Relaxed point defects in Gd2Si2O7 (P21/c)

Each is one defect in a periodic cell, named by the atoms that it adds and removes. Nearby atoms may have rearranged, and its site needn't be the most stable one. Unless it was free, the lattice is the bulk crystal's, which may come from another functional.

One interstitial Ni atom (Gd16NiO56Si16), relaxed in r2SCAN with the lattice free:
89
Lattice="6.5855 6.7434 0.0012 6.565 -6.7229 0.0206 17.0696 0.0446 -11.9573" pbc="T T T"
O 20.899 1.545 -11.617
O 27.438 1.512 -11.573
O 22.414 -0.676 -11.515
O 22.393 6.047 -11.485
O 24.863 -3.27 -11.421
O 25.006 3.184 -11.434
Si 19.351 -2.278 -11.034
Si 25.887 -2.073 -10.945
Si 21.863 0.575 -10.678
Si 21.876 -6.147 -10.623
O 18.204 -1.317 -10.453
Gd 22.856 -2.576 -10.33
Gd 22.896 4.095 -10.343
O 24.964 -1.039 -10.13
Gd 25.355 1.228 -10.107
Gd 18.939 1.663 -10.055
O 20.463 3.953 -10.06
O 20.532 -2.702 -10.037
O 23.006 1.528 -9.992
O 16.41 1.615 -10.002
O 20.885 0.174 -9.457
O 14.326 0.116 -9.43
Ni 18.111 -0.449 -8.915
O 17.887 3.488 -8.554
O 17.853 -3.292 -8.508
O 15.687 -1.952 -7.96
O 22.346 -1.828 -7.978
O 18.143 -6.107 -7.858
Gd 19.998 -2.209 -7.751
Gd 13.4 -2.136 -7.781
O 13.736 2.209 -7.77
O 20.251 2.24 -7.792
O 18.034 0.734 -7.556
Gd 22.399 0.736 -7.638
Gd 15.744 0.773 -7.595
Si 16.867 -2.867 -7.293
Si 16.914 3.919 -7.323
Si 12.782 1.169 -6.977
Si 19.399 1.215 -6.873
O 16.288 -4.113 -6.458
O 13.772 -0.065 -6.539
O 20.396 -0.029 -6.523
O 16.307 2.701 -6.479
O 11.322 -1.896 -6.371
O 17.835 -1.928 -6.324
O 12.283 1.925 -5.59
O 13.882 -2.6 -5.469
O 18.9 1.981 -5.504
O 13.861 4.096 -5.471
O 9.804 0.074 -5.41
O 16.341 0.091 -5.351
Si 10.797 -1.159 -4.971
Si 17.34 -1.153 -4.945
Si 13.304 -3.81 -4.591
Si 13.273 2.857 -4.637
Gd 7.809 -0.742 -4.337
Gd 14.37 -0.697 -4.27
O 9.841 -2.224 -4.216
O 16.407 -2.196 -4.127
O 12.009 -0.599 -4.079
Gd 10.201 2.189 -4.149
Gd 16.778 2.22 -4.138
O 12.024 6.114 -4.109
O 7.87 1.92 -3.964
O 14.425 1.897 -3.975
O 12.344 -3.351 -3.377
O 12.301 3.293 -3.423
O 9.363 -0.084 -2.561
O 15.944 -0.025 -2.488
O 7.255 -1.501 -2.032
O 13.816 -1.379 -1.951
O 9.658 -3.95 -1.915
Gd 4.882 -1.193 -1.879
O 9.664 2.704 -1.919
Gd 11.496 -1.171 -1.82
O 11.872 1.146 -1.766
O 5.267 1.155 -1.85
Gd 7.284 -4.107 -1.631
Gd 7.322 2.584 -1.647
Si 8.389 -0.531 -1.348
Si 8.413 6.268 -1.272
Si 4.326 2.215 -1.068
Si 10.887 2.189 -1.014
O 5.258 -3.284 -0.597
O 5.316 3.447 -0.613
O 7.787 0.684 -0.503
O 7.874 -5.938 -0.402
O 2.814 -1.515 -0.417
O 9.382 -1.436 -0.374
